Relaxed structures: amorphous SiO2/HfO2 with an oxide layer of 50% Sr and 50% Th

Each slab has the added oxide between SiO2 below and HfO2 above. Learned potentials melted, quenched and relaxed it. DFT then relaxed only its middle, for up to 12 steps.

A slab (Hf24O108Si24Sr4Th4), relaxed in r2SCAN:
164
Lattice="10.5 0 0 0 10.5 0 0 0 29" pbc="T T F"
O 4.413 2.258 5.039
O 3.94 5.146 5.089
O 2.058 3.404 5.228
O 4.41 7.723 5.344
O 5.436 10.142 5.431
O 2.868 0.084 5.5
O 1.858 6.798 5.499
O 9.622 7.086 5.548
Si 3.628 3.621 5.573
O 0.536 1.276 5.737
O 7.02 7.79 5.705
Si 4.308 0.776 5.788
Si 3.434 6.524 5.825
O 0.703 9.109 5.918
Si 5.616 8.594 5.995
O 10.113 3.799 6.069
Si 0.883 2.815 6.157
O 7.891 5.193 6.178
Si 0.564 7.515 6.175
Si 1.424 10.497 6.237
Si 8.194 6.815 6.299
Si 8.693 3.921 6.842
O 8.135 2.381 6.89
O 3.928 3.719 7.162
O 4.317 1.161 7.38
O 3.536 6.479 7.435
O 5.439 8.671 7.611
O 1.507 2.741 7.674
O 0.491 7.145 7.772
O 1.609 0.13 7.859
O 6.822 0.281 7.908
O 8.406 7.182 7.879
Si 4.563 2.6 8.117
Si 7.302 1.797 8.174
O 6.127 2.892 8.214
O 8.848 4.271 8.403
Si 1.221 1.483 8.661
Si 9.74 7.282 8.818
Si 6.03 9.64 8.762
O 10.125 1.447 8.865
Si 3.414 6.221 9.088
O 9.745 8.778 9.443
O 7.816 1.786 9.729
O 4.13 2.713 9.678
O 2.623 4.832 9.702
O 4.949 6.095 9.661
O 2.63 7.515 9.714
O 5.042 10.452 9.705
O 7.017 8.855 9.8
Si 8.845 4.691 9.936
O 9.744 6.096 9.989
O 1.787 2.046 10.056
Si 9.344 1.805 10.231
Si 2.794 3.342 10.402
O 7.357 5.024 10.397
O 9.546 3.392 10.737
Si 5.971 5.76 10.9
Si 9.862 9.348 10.951
O 9.703 0.484 11.152
Si 2.363 8.22 11.196
Si 6.978 8.639 11.408
O 0.75 8.704 11.461
O 3.224 9.519 11.543
Th 4.654 0.877 11.684
O 6.473 7.127 11.652
O 8.615 8.721 11.841
O 2.901 3.091 11.989
O 5.349 4.841 12.023
O 2.583 7.078 12.279
O 6.156 9.639 12.346
O 6.081 2.047 12.874
Sr 0.696 5.845 12.968
Th 6.481 4.008 13.833
Sr 4.084 8.45 13.779
O 3.789 0.667 13.891
O 8.731 4.94 13.928
Th 2.446 2.468 14.269
Sr 9.084 8.842 14.42
O 0.315 1.591 14.454
O 2.051 4.645 14.505
O 4.44 3.567 14.826
O 7.615 2.549 15.146
O 5.322 6.192 15.096
O 0.053 6.948 15.062
Sr 5.904 0.718 15.403
O 2.74 7.228 15.364
O 7.793 7.157 15.489
O 5.758 8.78 15.531
Hf 9.38 1.959 15.711
Hf 3.511 5.341 15.682
Hf 9.123 5.552 15.727
O 8.271 0.093 15.76
Si 6.236 7.308 15.918
O 10.201 3.769 16.343
O 2.491 3.231 16.746
Hf 1.241 7.681 16.663
O 7.577 4.842 16.81
O 10.009 8.793 16.855
O 2.256 9.469 17.136
O 4.726 4.474 17.401
O 2.324 5.957 17.45
O 9.734 1.091 17.588
O 10.248 6.094 17.613
O 6.134 7.008 17.562
Hf 8.61 9.907 17.622
Si 3.703 3.287 17.891
Hf 0.924 4.325 17.909
O 6.542 10.198 18.016
O 4.458 1.889 18.135
Hf 6.582 4.881 18.438
O 6.826 3.015 18.945
Hf 2.523 9.549 19.003
O 2.781 3.972 19.05
O 1.219 7.979 19.071
O 3.84 7.979 19.058
O 8.396 8.37 19.098
O 10.366 3.32 19.169
Hf 6.09 1.234 19.273
Hf 2.917 6.183 19.417
Hf 9.782 6.92 19.406
Hf 10.002 1.512 19.524
Th 6.039 8.193 19.463
O 8.071 5.737 19.75
O 1.076 0.298 19.845
O 8.176 0.558 19.812
O 0.984 5.582 19.909
O 4.841 5.693 19.884
O 4.637 10.345 19.932
O 2.844 1.584 21.548
O 6.346 1.582 21.546
O 9.846 1.581 21.546
O 2.844 6.834 21.555
O 6.344 6.832 21.55
O 9.849 6.831 21.553
O 2.847 4.308 21.748
O 6.346 4.308 21.746
O 9.848 4.306 21.746
O 2.847 9.557 21.745
O 6.347 9.556 21.743
O 9.851 9.555 21.745
Hf 1.098 0.171 22.032
Hf 4.597 0.171 22.031
Hf 8.1 0.169 22.03
Hf 1.097 5.422 22.04
Hf 4.596 5.423 22.038
Hf 8.098 5.42 22.037
Hf 2.846 2.835 23.134
Hf 6.346 2.832 23.131
Hf 9.847 2.832 23.132
Hf 2.847 8.087 23.138
Hf 6.348 8.085 23.134
Hf 9.849 8.085 23.136
O 1.094 1.539 23.505
O 4.599 1.54 23.501
O 8.097 1.54 23.5
O 1.095 6.789 23.514
O 4.602 6.791 23.51
O 8.095 6.792 23.505
O 1.097 3.98 23.562
O 4.596 3.981 23.561
O 8.097 3.981 23.559
O 1.099 9.231 23.561
O 4.596 9.233 23.558
O 8.099 9.233 23.557

A slab (Hf24O108Si24Sr4Th4), relaxed in r2SCAN:
164
Lattice="10.5 0 0 0 10.5 0 0 0 30" pbc="T T F"
O 0.461 9.756 5.434
O 0.655 1.933 5.539
O 9.621 7.134 5.629
O 3.019 0.403 5.866
O 9.746 4.379 5.933
Si 1.363 0.512 6.043
Si 9.87 8.713 6.127
O 8.379 9.39 6.117
Si 10.28 2.947 6.524
O 5.738 10.232 6.546
Si 9.252 5.818 6.577
Si 4.124 10.233 6.924
O 7.651 5.815 6.982
O 3.642 8.702 6.984
O 8.962 2.128 7.062
O 4.944 6.432 7.06
Si 7.14 9.61 7.174
O 2.16 6.698 7.523
O 0.056 8.493 7.58
O 1.25 0.537 7.659
Si 3.674 7.267 7.695
O 0.745 3.134 7.839
Si 6.43 6.566 7.775
O 6.796 8.162 7.838
O 10.139 5.967 7.933
Si 0.728 7.141 8.175
O 7.773 0.113 8.288
O 4.055 0.388 8.417
Si 8.644 1.46 8.514
Si 0.999 1.764 8.696
O 6.143 5.999 9.296
O 3.961 7.389 9.29
O 10.09 1.229 9.363
O 7.915 2.582 9.389
O 2.238 1.957 9.692
O 0.869 7.321 9.786
Si 3.39 0.699 9.892
Si 5.123 6.821 10.267
O 2.357 10.24 10.669
O 4.692 1.088 10.784
O 2.132 5.288 10.847
Si 8.109 3.161 10.906
O 8.429 4.765 10.902
O 5.714 8.112 10.966
O 4.08 3.459 11.059
Si 1.228 6.61 11.199
O 4.621 5.902 11.504
O 6.638 2.942 11.556
Si 3.438 4.794 11.635
Si 5.119 2.364 11.713
O 9.284 2.361 11.691
Th 0.588 0.711 11.836
O 8.239 7.329 11.851
O 10.45 6.044 12.01
O 9.72 9.535 11.978
Si 8.814 5.829 12.104
O 2.161 7.589 12.114
O 7.049 9.646 12.363
Si 5.722 8.698 12.469
Si 8.431 8.779 12.592
O 4.231 9.367 12.719
O 1.545 2.402 13.14
O 3.155 4.639 13.233
Si 2.802 8.632 13.178
O 4.944 2.239 13.28
O 8.274 5.171 13.476
O 1.732 9.85 13.497
O 5.97 7.671 13.706
Sr 9.564 3.166 13.979
Si 2.257 3.537 14.098
O 8.595 8.57 14.204
O 9.328 0.672 14.313
Sr 5.773 4.657 14.257
O 3.209 8.02 14.607
Sr 4.016 0.68 14.812
O 0.987 4.296 14.812
O 0.555 7.223 14.82
O 6.569 10.455 14.982
Si 7.989 0.668 15.25
O 3.224 2.974 15.251
Th 0.152 9.285 15.339
O 7.8 2.259 15.611
Th 6.759 8.207 15.739
Hf 0.229 5.806 16.071
O 5.206 6.515 16.157
O 1.515 0.558 16.338
O 9.453 4.124 16.462
Hf 3.262 7.31 16.5
O 9.033 7.385 16.53
O 2.139 5.703 16.642
O 8.511 10.33 16.596
O 6.785 4.263 16.728
Si 8.092 3.331 16.861
O 1.838 8.606 17.014
O 4.939 9.325 17.082
Sr 1.948 3.128 17.214
O 8.259 2.476 18.238
Hf 1.617 10.292 18.155
Th 5.476 5.287 18.324
O 0.03 6.078 18.324
O 10.258 9.321 18.254
O 3.307 1.214 18.526
O 3.808 6.897 18.475
O 7.138 7.032 18.464
Hf 9.187 7.588 18.477
Hf 8.76 0.329 18.573
O 0.16 1.292 18.606
O 6.67 0.721 18.791
O 3.883 3.781 18.779
Hf 4.857 10.332 18.776
O 2.942 9.361 19.446
O 8.15 9.146 19.544
O 1.485 3.77 19.91
O 6.512 4.112 19.853
Hf 7.05 2.349 20.161
Hf 3.387 2.515 20.189
Hf 0.167 5.421 20.191
O 5.337 9.001 20.198
Hf 0.078 2.343 20.322
O 9.388 3.925 20.349
Hf 3.523 7.659 20.261
Hf 6.912 7.8 20.355
O 8.957 6.683 20.545
O 8.797 1.222 20.645
O 5.172 1.545 20.675
O 5.292 6.504 20.717
O 1.826 1.315 20.807
O 1.866 6.511 20.766
O 0.077 2.526 22.407
O 3.574 2.527 22.404
O 7.076 2.528 22.405
O 0.08 7.778 22.401
O 3.577 7.777 22.402
O 7.08 7.779 22.402
O 3.576 0 22.598
O 7.079 0.002 22.599
O 7.075 5.25 22.599
O 0.074 5.25 22.601
O 3.577 5.25 22.6
O 0.076 10.499 22.601
Hf 1.826 1.114 22.889
Hf 5.327 1.115 22.887
Hf 8.828 1.115 22.89
Hf 1.826 6.364 22.885
Hf 5.326 6.365 22.886
Hf 8.824 6.364 22.887
Hf 0.075 3.778 23.991
Hf 3.576 3.777 23.989
Hf 7.074 3.778 23.989
Hf 0.077 9.025 23.988
Hf 3.576 9.028 23.987
Hf 7.077 9.029 23.987
O 1.826 2.482 24.362
O 5.326 2.481 24.359
O 8.828 2.483 24.362
O 1.826 4.923 24.412
O 5.326 4.924 24.414
O 8.823 4.924 24.415
O 1.826 7.732 24.356
O 5.329 7.734 24.357
O 8.827 7.733 24.358
O 1.827 10.173 24.415
O 5.326 10.174 24.411
O 8.826 10.175 24.416

A slab (Hf24O108Si24Sr4Th4), relaxed in r2SCAN:
164
Lattice="10.5 0 0 0 10.5 0 0 0 30" pbc="T T F"
O 3.448 8.718 5.412
O 6.03 9.548 5.542
O 0.634 7.739 5.567
O 8.596 8.468 5.9
O 4.009 0.845 6.008
Si 2.166 7.961 6.138
Si 4.506 9.771 6.123
O 7.993 0.663 6.173
O 9.42 3.087 6.292
Si 7.485 9.611 6.315
O 9.349 5.873 6.383
O 2.666 6.396 6.364
O 3.148 3.468 6.476
Si 9.773 7.464 6.456
O 10.472 0.589 6.558
Si 9.185 1.55 6.851
Si 3.411 1.947 7.071
Si 9.834 4.478 7.097
Si 2.521 4.906 7.072
O 0.948 4.583 7.246
O 1.863 9.152 7.252
Si 1.078 0.036 7.614
O 2.069 1.305 7.729
O 4.611 9.432 7.721
O 7.209 9.273 7.877
O 10.144 7.732 8.033
O 4.399 2.02 8.368
O 3.348 5.159 8.429
O 8.902 1.745 8.452
O 9.188 4.302 8.586
Si 5.838 8.989 8.675
O 0.243 10.16 8.953
O 5.655 7.423 9.064
Si 10.393 8.619 9.376
Si 9.044 2.98 9.508
Si 4.165 2.292 9.945
Si 3.358 4.957 10.025
O 5.846 9.806 10.076
O 7.694 3.08 10.319
O 3.002 3.377 10.252
O 1.107 8.08 10.32
O 9.044 8.395 10.303
O 7.498 6.112 10.414
Si 5.914 6.61 10.438
O 4.84 5.394 10.488
O 10.222 2.761 10.598
O 3.848 0.883 10.749
O 5.427 2.848 10.671
O 2.243 5.793 10.801
O 10.112 6.099 11.051
Si 8.72 6.94 11.112
Si 5.154 0.049 11.326
Si 1.079 6.763 11.303
Si 6.787 2.637 11.586
O 5.781 7.419 11.796
O 6.372 0.98 11.924
Si 10.072 2.159 12.129
O 10.451 0.598 12.163
Sr 8.363 9.909 12.379
O 4.48 9.665 12.487
O 8.47 2.288 12.562
O 8.349 7.364 12.604
Sr 2.273 0.82 12.823
O 6.449 3.69 12.809
O 1.285 7.158 12.868
O 0.715 2.912 13.049
Th 6.542 6.157 13.592
O 2.296 4.949 13.687
O 3.815 7.173 13.658
Si 3.92 8.828 13.811
Si 2.317 6.518 14.021
O 2.48 9.39 14.131
Si 1.739 3.524 14.247
O 3.006 2.536 14.401
Hf 7.593 3.13 14.457
O 8.374 4.986 14.457
O 8.515 9.635 14.676
O 5.051 9.098 14.944
O 6.339 1.548 15.164
O 8.933 1.861 15.195
O 6.72 6.995 15.449
Sr 0.288 8.9 15.367
O 1.922 6.886 15.537
O 0.855 3.634 15.579
O 6.437 4.143 15.793
Hf 7.662 0.233 15.947
O 1.017 0.657 16.173
O 3.818 4.913 16.3
Th 4.632 2.825 16.384
Hf 10.317 2.247 16.57
Si 4.821 9.282 16.551
O 3.896 0.1 16.742
Th 7.972 5.765 16.793
O 9.36 7.612 16.927
O 6.278 9.648 17.233
Hf 3.05 6.319 17.33
O 4.15 8.027 17.316
O 8.967 0.574 17.384
O 9.175 3.739 17.479
Hf 2.249 0.62 17.757
O 2.923 2.422 17.793
O 5.861 2.487 18.372
O 1.288 6.724 18.388
O 6.516 6.375 18.504
O 0.429 1.972 18.585
O 0.771 9.533 18.603
Hf 9.985 7.663 18.779
O 9.241 5.869 19.039
O 3.311 5.327 19.154
Hf 9.689 0.433 19.286
Hf 9.544 3.853 19.436
O 8.524 9.161 19.478
O 3.018 0.253 19.643
Th 6.284 9.23 19.681
O 8.534 1.942 19.875
Hf 6.59 2.459 20.159
Sr 2.855 2.789 20.222
O 7.742 4.254 20.27
Hf 6.29 5.653 20.27
Hf 1.919 6.166 20.301
Hf 1.854 9.371 20.431
O 3.034 7.793 20.47
O 0.662 4.311 20.578
O 5.817 0.632 20.704
O 0.408 7.664 20.74
O 5.255 3.984 20.79
O 5.761 7.519 20.842
O 0.384 0.374 20.879
O 1.632 2.367 22.457
O 6.882 2.357 22.458
O 1.635 5.855 22.452
O 6.884 5.859 22.455
O 1.635 9.358 22.456
O 6.885 9.353 22.457
O 9.605 2.361 22.648
O 4.359 5.856 22.648
O 9.608 5.859 22.645
O 4.359 9.355 22.648
O 4.357 2.356 22.651
O 9.61 9.361 22.65
Hf 0.223 0.612 22.941
Hf 5.474 0.605 22.941
Hf 0.226 4.11 22.938
Hf 5.474 4.107 22.94
Hf 0.226 7.607 22.936
Hf 5.477 7.605 22.941
Hf 2.889 2.358 24.039
Hf 8.139 2.358 24.041
Hf 2.89 5.855 24.036
Hf 8.142 5.856 24.038
Hf 2.89 9.355 24.038
Hf 8.14 9.356 24.039
O 1.596 0.613 24.41
O 6.846 0.607 24.411
O 1.597 4.113 24.413
O 6.849 4.11 24.411
O 1.598 7.607 24.407
O 6.849 7.608 24.414
O 4.036 0.604 24.463
O 9.287 0.609 24.466
O 4.039 4.106 24.464
O 9.29 4.108 24.464
O 4.039 7.605 24.464
O 9.29 7.606 24.46

A slab (Hf24O108Si24Sr4Th4), relaxed in r2SCAN:
164
Lattice="10.5 0 0 0 10.5 0 0 0 29" pbc="T T F"
O 6.463 9.793 5.117
O 0.962 0.732 5.171
O 8.982 10.395 5.178
O 3.79 0.089 5.399
O 9.45 2.54 5.419
O 8.366 7.775 5.355
O 7.145 3.904 5.498
O 9.337 5.275 5.728
Si 7.912 9.303 5.696
Si 9.97 1.032 5.779
O 4.889 5.607 5.801
O 4.597 8.189 5.846
Si 2.286 0.317 6.035
O 4.737 3.018 6.042
Si 5.062 9.721 5.955
Si 8.681 3.822 6.066
Si 5.747 4.28 6.233
Si 9.066 6.73 6.41
Si 4.341 6.861 6.707
O 0.046 7.358 6.74
O 1.889 9.407 6.747
O 2.49 1.681 6.909
O 2.732 6.909 7.052
Si 3.699 2.698 7.231
Si 1.471 7.931 7.304
O 7.829 9.237 7.33
O 9.979 0.842 7.394
O 5.452 10.163 7.495
O 8.748 3.639 7.686
O 8.011 6.479 7.67
O 3.157 4.156 7.771
O 6.177 4.528 7.784
O 5.326 6.929 8.016
O 0.675 4.201 8.41
Si 6.609 5.971 8.391
Si 6.807 9.943 8.385
O 4.516 2.015 8.45
O 7.591 0.878 8.677
Si 9.186 0.871 8.769
Si 9.728 3.737 8.943
O 1.209 8.165 8.913
Si 2.138 3.907 9.04
O 3.092 10.339 9.395
O 2.183 2.348 9.498
Si 3.511 1.33 9.582
O 9.731 2.214 9.574
O 9.765 10.128 9.618
O 6.431 9.157 9.7
O 7.104 6.106 9.949
O 9.452 7.527 9.988
Si 0.087 8.711 10.003
O 9.305 4.786 10.064
Sr 4.148 8.428 10.148
O 2.451 4.783 10.371
Si 8.667 6.208 10.511
O 4.083 1.604 11.084
O 0.703 9.246 11.368
Th 0.198 1.079 11.774
Si 2.132 4.337 11.936
O 1.452 2.894 12.1
O 8.901 6.26 12.128
Si 4.732 0.695 12.248
O 6.337 0.982 12.218
O 8.661 2.052 12.155
O 4.525 9.621 12.218
O 6.285 3.7 12.287
O 5.386 6.286 12.377
O 1.042 5.431 12.476
Si 7.145 2.329 12.641
O 3.546 4.394 12.789
Si 5.2 4.82 12.947
Sr 6.439 8.309 13.014
Si 10.105 5.766 13.186
O 4.165 1.364 13.675
O 0.418 0.476 13.799
O 9.489 4.556 14.037
O 10.457 6.996 14.204
O 7.151 2.318 14.289
O 8.247 9.223 14.422
O 5.423 4.662 14.572
Si 4.493 0.702 15.123
O 7.793 6.588 15.222
O 5.832 10.306 15.165
Sr 3.131 3.862 15.362
Th 7.698 4.414 15.379
Hf 9.232 7.886 15.416
Hf 1.396 0.291 15.482
O 3.286 10.182 15.529
Th 7.991 0.633 15.597
O 1.393 2.211 15.805
O 8.912 2.544 16.116
O 10.384 9.555 16.087
O 4.486 1.904 16.252
Sr 5.181 9.313 17.47
O 6.601 0.977 17.578
O 6.536 4.244 17.605
O 9.214 7.7 17.648
O 1.429 0.419 17.704
Th 0.044 2.584 17.656
O 1.343 4.545 17.654
O 9.169 4.624 17.701
O 6.544 7.406 17.697
O 9.165 0.512 17.841
O 4.015 4.242 17.806
O 3.864 7.328 17.795
O 1.21 7.718 17.878
Hf 5.362 2.575 18.04
Hf 5.288 5.948 18.243
Hf 0.024 9.399 18.22
Hf 0.09 6.054 18.295
Hf 7.787 0.705 19.329
Hf 7.921 4.235 19.344
Hf 2.613 4.263 19.317
Hf 2.669 7.729 19.349
Hf 7.777 7.734 19.287
O 1.573 2.508 19.444
O 6.772 9.476 19.389
Hf 2.514 0.624 19.47
O 4.068 2.185 19.566
O 6.73 2.546 19.568
O 3.888 9.549 19.624
O 9.25 2.557 19.715
O 6.725 5.898 19.697
O 1.499 5.959 19.738
O 9.281 6.018 19.83
O 1.387 9.443 19.764
O 9.241 9.361 19.81
O 4.027 5.904 19.868
O 2.864 0.702 21.471
O 8.117 0.708 21.456
O 2.865 4.192 21.477
O 8.117 4.204 21.456
O 2.867 7.69 21.47
O 8.119 7.702 21.454
O 0.142 0.704 21.666
O 5.388 0.704 21.654
O 0.143 4.202 21.669
O 5.39 4.202 21.66
O 0.145 7.705 21.661
O 5.391 7.7 21.65
Hf 9.527 2.454 21.948
Hf 9.528 5.954 21.944
Hf 4.274 9.45 21.947
Hf 9.529 9.454 21.945
Hf 4.27 2.452 21.956
Hf 4.272 5.95 21.955
Hf 6.858 0.705 23.039
Hf 6.861 4.205 23.041
Hf 6.861 7.704 23.036
Hf 1.61 0.7 23.057
Hf 1.608 4.199 23.061
Hf 1.609 7.699 23.055
O 2.901 2.445 23.434
O 8.148 2.458 23.413
O 2.9 5.949 23.429
O 8.149 5.958 23.408
O 2.901 9.446 23.418
O 8.148 9.455 23.406
O 0.458 2.451 23.485
O 5.709 2.454 23.476
O 0.457 5.955 23.481
O 5.71 5.957 23.476
O 0.459 9.452 23.483
O 5.71 9.454 23.469

A slab (Hf24O108Si24Sr4Th4), relaxed in r2SCAN:
164
Lattice="10.5 0 0 0 10.5 0 0 0 30" pbc="T T F"
O 3.967 4.629 5.402
O 3.258 1.998 5.638
O 1.226 3.705 5.694
O 4.621 7.228 5.735
Si 2.859 3.557 5.997
O 6.643 5.344 6.065
Si 5.016 5.669 6.149
O 9.304 4.615 6.445
O 6.356 9.007 6.4
O 9.648 1.973 6.466
O 8.404 7.239 6.503
O 3.869 9.921 6.454
O 8.76 9.915 6.627
Si 10.417 3.417 6.676
Si 4.815 8.59 6.669
Si 8.084 5.656 6.83
Si 3.644 0.997 6.884
Si 7.81 8.662 7.032
Si 8.967 0.831 7.415
O 5.014 1.647 7.473
O 2.965 3.715 7.609
O 4.716 5.544 7.727
O 2.458 1.23 8.027
O 7.546 1.38 7.973
O 0.539 3.223 8.195
O 4.599 8.04 8.199
O 2.336 6.853 8.383
O 8.011 5.58 8.459
Si 6.07 1.26 8.62
Si 2.073 2.758 8.561
Si 3.93 6.607 8.625
O 9.85 0.458 8.709
O 7.625 8.585 8.665
O 5.637 10.237 8.988
O 10.43 6.488 9.183
O 0.984 8.976 9.274
Si 1.249 7.384 9.501
Si 9.074 5.773 9.678
Si 6.647 9.243 9.815
O 6.032 2.232 9.909
Si 0.256 10.273 9.861
O 3.961 5.753 10.003
O 2.404 2.983 10.112
O 9.363 4.26 10.198
O 1.439 0.667 10.504
O 5.906 8.118 10.735
O 8.538 6.64 10.947
O 7.344 10.29 10.858
O 1.768 7.287 11.028
O 3.997 1.141 11.118
Si 2.486 1.681 11.108
O 9.817 10.062 11.156
Si 5.276 2.152 11.337
Si 3.947 5.058 11.433
O 8.796 2.059 11.517
O 4.736 3.679 11.637
Si 8.574 0.44 11.714
Si 9.201 3.62 11.663
O 2.495 4.887 12.205
Si 5.606 7.547 12.241
O 4.676 6.216 12.279
O 0.093 3.79 12.482
O 8.213 4.63 12.512
O 2.162 2.223 12.597
Si 8.386 6.309 12.552
O 6.053 1.745 12.651
Si 1.622 3.714 12.998
O 7.005 7.125 12.961
O 4.629 8.527 13.081
Th 2.352 7.467 13.161
O 8.355 0.143 13.27
O 9.586 6.742 13.522
O 1.025 8.936 13.812
Sr 5.774 10.301 14.258
Th 5.575 3.121 14.64
O 1.664 3.861 14.57
O 4.227 5.067 14.703
Si 8.735 0.719 14.816
O 9.984 1.72 14.9
O 4.226 1.471 15.024
O 7.201 4.563 15.005
Sr 9.672 4.185 15.219
O 1.489 6.702 15.165
Hf 10.255 8.069 15.211
O 7.326 1.41 15.26
O 8.999 9.752 15.521
Sr 1.858 1.51 15.582
O 8.733 7.034 16.169
Th 3.006 5.348 16.376
Th 6.889 5.793 16.746
O 0.733 8.897 16.853
O 4.985 3.832 16.954
O 4.919 7.147 17.002
O 1.684 3.634 17.203
O 8.483 4.213 17.398
Sr 8.51 8.879 17.881
O 2.713 6.751 18.503
O 6.284 9.694 18.456
Hf 1.443 8.409 18.606
O 3.189 1.677 18.66
O 6.731 1.828 18.694
O 6.898 7.07 18.734
Hf 5.014 8.236 18.742
O 3.305 9.367 18.708
Hf 4.955 2.905 18.756
O 10.245 7.321 18.781
O 10.177 2.227 18.908
Hf 8.264 3.188 19.032
Hf 1.63 3.088 19.094
O 6.341 4.323 19.329
O 3.504 4.162 19.481
O 1.122 10.005 19.858
O 8.554 10.108 19.969
O 1.124 4.772 20.08
Hf 3.245 0.347 20.234
Hf 6.627 0.374 20.183
O 8.663 4.793 20.192
Hf 2.953 5.893 20.298
Hf 10.137 6.186 20.344
Hf 10.1 0.773 20.375
Hf 6.897 5.962 20.362
O 4.869 6.848 20.511
O 4.947 9.74 20.6
O 4.912 1.813 20.658
O 1.53 1.861 20.813
O 8.371 1.996 20.839
O 1.469 7.265 20.813
O 8.425 7.219 20.9
O 3.177 0.74 22.447
O 6.674 0.742 22.446
O 10.173 0.739 22.443
O 3.177 5.99 22.446
O 6.67 5.99 22.448
O 10.175 5.989 22.443
O 3.178 3.267 22.638
O 6.672 3.268 22.64
O 10.177 3.265 22.638
O 3.178 8.517 22.639
O 6.673 8.518 22.637
O 10.175 8.517 22.638
Hf 4.925 2.15 22.93
Hf 1.427 2.151 22.926
Hf 8.424 2.151 22.927
Hf 1.425 7.402 22.924
Hf 4.926 7.4 22.928
Hf 8.424 7.402 22.927
Hf 3.177 4.737 24.029
Hf 6.674 4.736 24.031
Hf 10.176 4.737 24.026
Hf 3.178 9.986 24.03
Hf 6.676 9.987 24.029
Hf 10.176 9.989 24.027
O 1.421 0.782 24.4
O 4.929 0.781 24.406
O 8.427 0.781 24.402
O 1.422 6.031 24.396
O 4.925 6.029 24.404
O 8.427 6.028 24.397
O 1.428 3.589 24.453
O 4.923 3.586 24.461
O 8.425 3.587 24.453
O 1.428 8.841 24.451
O 4.926 8.838 24.457
O 8.424 8.839 24.453

A slab (Hf24O108Si24Sr4Th4), relaxed in r2SCAN:
164
Lattice="10.5 0 0 0 10.5 0 0 0 30" pbc="T T F"
O 2.502 4.258 5.413
O 5.231 5.897 5.635
O 10.445 3.09 5.831
Si 3.899 4.96 6.062
O 7.493 2.953 6.257
O 7.966 6.501 6.292
Si 1.437 3.488 6.426
O 4.702 3.563 6.39
Si 9.06 3.06 6.772
Si 6.396 6.218 6.779
O 0.376 6.528 6.804
O 3.147 6.063 7.035
O 2.119 2.193 7.09
Si 6.14 3.351 7.139
Si 9.309 6.097 7.175
O 9.16 4.525 7.416
O 5.918 7.503 7.635
O 6.425 4.864 7.716
Si 1.668 5.991 7.725
O 9.197 1.808 7.805
O 1.319 4.409 7.786
O 5.834 2.175 8.209
O 5.696 10.062 8.373
O 3.481 0.656 8.455
Si 2.323 1.757 8.642
O 9.209 6.753 8.623
Si 6.169 8.598 8.794
Si 5.029 0.92 8.873
O 7.749 8.847 8.986
O 0.892 1.212 9.164
O 1.892 6.64 9.205
Si 9.854 1.72 9.287
O 2.854 2.858 9.691
Si 8.685 7.77 9.738
O 8.972 0.625 10.026
O 9.746 3.07 10.198
O 5.469 8.206 10.201
O 5.215 0.893 10.485
O 9.775 8.653 10.531
O 7.206 3.73 10.671
Si 1.98 6.356 10.817
O 7.722 6.962 10.768
Si 3.127 3.385 11.178
O 2.606 4.909 11.206
O 5.485 5.734 11.17
Si 9.291 10.073 11.203
Si 8.694 3.558 11.312
Si 6.187 7.182 11.255
O 4.704 3.341 11.503
Si 5.984 4.273 11.579
O 0.566 6.423 11.569
O 2.87 7.476 11.572
O 0.058 0.179 12.021
O 9.113 4.95 11.963
O 7.946 9.936 12.047
O 2.502 2.497 12.373
Th 5.782 10.303 12.36
O 8.449 2.599 12.642
O 6.024 7.852 12.673
Si 10.13 5.915 12.778
O 3.734 9.555 12.911
Si 2.782 8.272 12.985
O 6.481 4.289 13.159
O 1.249 8.754 13.364
Si 0.541 10.238 13.492
O 9.427 6.991 13.7
Si 2.852 1.823 13.83
O 0.497 4.917 13.836
Si 7.637 3.337 13.868
O 1.718 0.686 14.08
O 4.346 1.239 14.067
O 3.279 7.511 14.319
Sr 7.186 6.752 14.526
O 9.834 10.175 14.53
O 6.391 9.713 14.58
O 8.539 4.423 14.673
O 7.053 2.264 14.883
Sr 3.068 5.259 14.917
O 2.627 2.898 15.016
Si 10.114 4.452 15.167
Th 4.16 9.565 15.565
O 10.374 2.939 15.716
Th 7.941 0.289 15.782
Sr 0.181 7.992 15.775
O 5.202 5.196 16.056
O 10.351 5.499 16.353
Sr 5.012 2.707 16.488
O 2.296 9.02 16.617
O 5.611 0.307 16.886
Hf 1.496 2.559 16.854
O 7.738 6.121 16.874
O 9.1 9.395 16.904
O 2.862 1.062 17.032
O 2.44 4.357 17.044
O 5.496 8.15 16.991
Hf 5.857 6.272 17.534
O 0.405 0.956 18.193
Th 8.926 4.808 18.286
Hf 2.102 10.142 18.322
O 7.683 0.613 18.371
O 7.478 3.19 18.363
O 0.77 3.51 18.642
Hf 5.949 9.792 18.59
O 4.099 3.179 18.723
O 0.548 8.779 18.705
O 7.596 8.623 18.844
O 4.234 6.135 18.888
O 3.924 9.251 18.887
Hf 9.275 9.937 18.888
Hf 2.724 4.621 18.996
O 6.925 5.822 19.321
O 9.486 6.346 19.825
O 5.67 0.765 19.968
O 2.337 0.993 19.967
Hf 7.504 2.135 20.046
O 2.037 6.284 19.989
Hf 0.505 2.127 20.142
Hf 3.838 7.655 20.185
O 9.346 0.928 20.309
Hf 4.137 2.045 20.316
Hf 7.656 7.319 20.311
Hf 0.547 7.545 20.3
O 9.222 3.427 20.557
O 5.748 8.322 20.614
O 2.349 3.476 20.725
O 9.3 8.73 20.736
O 5.838 3.211 20.795
O 2.223 8.727 20.782
O 0.527 2.223 22.361
O 4.024 2.223 22.362
O 7.526 2.226 22.361
O 0.528 7.474 22.363
O 4.025 7.474 22.365
O 7.529 7.475 22.364
O 4.031 4.75 22.558
O 0.532 4.751 22.558
O 7.532 4.752 22.555
O 0.531 9.999 22.558
O 4.03 9.999 22.558
O 7.531 10.001 22.555
Hf 2.281 3.635 22.848
Hf 5.781 3.637 22.845
Hf 9.281 3.637 22.846
Hf 2.28 8.886 22.849
Hf 5.78 8.887 22.847
Hf 9.28 8.887 22.848
Hf 0.531 0.972 23.946
Hf 4.031 0.972 23.946
Hf 7.532 0.973 23.944
Hf 0.533 6.222 23.948
Hf 4.033 6.22 23.948
Hf 7.532 6.221 23.947
O 2.277 2.265 24.321
O 5.778 2.267 24.317
O 9.278 2.267 24.317
O 2.278 7.515 24.323
O 5.778 7.516 24.319
O 9.28 7.516 24.321
O 2.283 5.074 24.373
O 5.783 5.075 24.372
O 9.282 5.075 24.371
O 2.281 10.324 24.372
O 5.782 10.325 24.371
O 9.281 10.325 24.371
